Relaxed structures: Mg3Ga

In Mg3Ga, one Ga atom in 8 (site 1 of 2) was replaced by Si or Ge. All runs used one cell of 32 atoms, in which the atoms and the lattice relaxed.

Si substituting for Ga (site 1 of 2) in Mg3Ga (R-3m), 1 in 8, relaxed in r2SCAN:
{"group": "R3m", "cell": {"a": 6.09, "c": 59.532}, "sites": [["Ga", "3a", 0, 0, 0.0625], ["Ga", "3a", 0, 0, 0.1452], ["Ga", "3a", 0, 0, 0.3547], ["Ga", "3a", 0, 0, 0.4374], ["Ga", "3a", 0, 0, 0.5626], ["Ga", "3a", 0, 0, 0.645], ["Ga", "3a", 0, 0, 0.8554], ["Mg", "9b", 0.0002, 0.5001, 0.6453], ["Mg", "9b", 0.0003, 0.5001, 0.354], ["Mg", "9b", 0.0006, 0.5003, 0.8546], ["Mg", "9b", 0.0065, 0.5033, 0.0624], ["Mg", "9b", 0.0067, 0.5034, 0.5631], ["Mg", "9b", 0.1668, 0.3336, 0.4792], ["Mg", "9b", 0.1699, 0.3399, 0.7707], ["Mg", "9b", 0.1702, 0.3404, 0.2707], ["Si", "3a", 0, 0, 0.9372]]}

Si substituting for Ga (site 1 of 2) in Mg3Ga (R-3m), 1 in 8, relaxed in PBEsol:
{"group": "R3m", "cell": {"a": 6.085, "c": 59.574}, "sites": [["Ga", "3a", 0, 0, 0.0625], ["Ga", "3a", 0, 0, 0.1453], ["Ga", "3a", 0, 0, 0.3546], ["Ga", "3a", 0, 0, 0.4374], ["Ga", "3a", 0, 0, 0.5625], ["Ga", "3a", 0, 0, 0.6452], ["Ga", "3a", 0, 0, 0.8553], ["Mg", "9b", 0.0003, 0.5001, 0.354], ["Mg", "9b", 0.0004, 0.5002, 0.6453], ["Mg", "9b", 0.0006, 0.5003, 0.8545], ["Mg", "9b", 0.0065, 0.5033, 0.0624], ["Mg", "9b", 0.007, 0.5035, 0.5631], ["Mg", "9b", 0.1668, 0.3336, 0.4792], ["Mg", "9b", 0.1699, 0.3398, 0.7707], ["Mg", "9b", 0.1703, 0.3406, 0.2707], ["Si", "3a", 0, 0, 0.9372]]}

Ge substituting for Ga (site 1 of 2) in Mg3Ga (R-3m), 1 in 8, relaxed in r2SCAN:
{"group": "R3m", "cell": {"a": 6.097, "c": 59.629}, "sites": [["Ga", "3a", 0, 0, 0.1448], ["Ga", "3a", 0, 0, 0.3549], ["Ga", "3a", 0, 0, 0.4374], ["Ga", "3a", 0, 0, 0.5626], ["Ga", "3a", 0, 0, 0.6451], ["Ga", "3a", 0, 0, 0.8549], ["Ga", "3a", 0, 0, 0.9374], ["Ge", "3a", 0, 0, 0.0628], ["Mg", "9b", 0.0003, 0.5001, 0.8542], ["Mg", "9b", 0.0011, 0.5005, 0.3543], ["Mg", "9b", 0.0066, 0.5033, 0.5627], ["Mg", "9b", 0.0068, 0.5034, 0.0626], ["Mg", "9b", 0.1668, 0.3337, 0.9792], ["Mg", "9b", 0.1669, 0.3339, 0.479], ["Mg", "9b", 0.1694, 0.3389, 0.7706], ["Mg", "9b", 0.17, 0.34, 0.2708]]}

Ge substituting for Ga (site 1 of 2) in Mg3Ga (R-3m), 1 in 8, relaxed in PBEsol:
{"group": "R3m", "cell": {"a": 6.093, "c": 59.695}, "sites": [["Ga", "3a", 0, 0, 0.145], ["Ga", "3a", 0, 0, 0.3547], ["Ga", "3a", 0, 0, 0.4376], ["Ga", "3a", 0, 0, 0.5626], ["Ga", "3a", 0, 0, 0.6451], ["Ga", "3a", 0, 0, 0.8549], ["Ga", "3a", 0, 0, 0.9375], ["Ge", "3a", 0, 0, 0.0627], ["Mg", "9b", 0.0003, 0.5002, 0.8542], ["Mg", "9b", 0.0009, 0.5005, 0.3542], ["Mg", "9b", 0.0066, 0.5033, 0.5626], ["Mg", "9b", 0.0069, 0.5034, 0.0626], ["Mg", "9b", 0.1668, 0.3337, 0.9791], ["Mg", "9b", 0.1669, 0.3338, 0.479], ["Mg", "9b", 0.1695, 0.3391, 0.7707], ["Mg", "9b", 0.17, 0.34, 0.2708]]}
